Relaxed crystal structures

CaGeN2 (R-3m), relaxed in r2SCAN+rVV10:
{"group": "R-3m", "cell": {"a": 3.106, "c": 16.007}, "sites": [["Ca", "3a", 0, 0, 0], ["Ge", "3b", 0, 0, 0.5], ["N", "6c", 0, 0, 0.2337]]}

CaSnN2 (R-3m), relaxed in HSEsol:
{"group": "R-3m", "cell": {"a": 3.272, "c": 16.389}, "sites": [["Ca", "3a", 0, 0, 0], ["Sn", "3b", 0, 0, 0.5], ["N", "6c", 0, 0, 0.2389]]}

CaSnN2 (I41/amd), relaxed in r2SCAN+rVV10:
{"group": "I4_1/amd", "origin": 1, "cell": {"a": 4.806, "c": 9.154}, "sites": [["Sn", "4a", 0, 0, 0], ["Ca", "4b", 0, 0, 0.5], ["N", "8e", 0, 0, 0.2288]]}

CaSnN2 (Pca21), relaxed in r2SCAN+rVV10:
{"group": "Pca2_1", "cell": {"a": 5.851, "b": 8.249, "c": 5.247}, "sites": [["Ca", "4a", 0.0526, 0.1294, 0], ["Sn", "4a", 0.0635, 0.6234, 0.0295], ["N", "4a", 0.038, 0.1475, 0.4778], ["N", "4a", 0.0945, 0.5914, 0.4257]]}
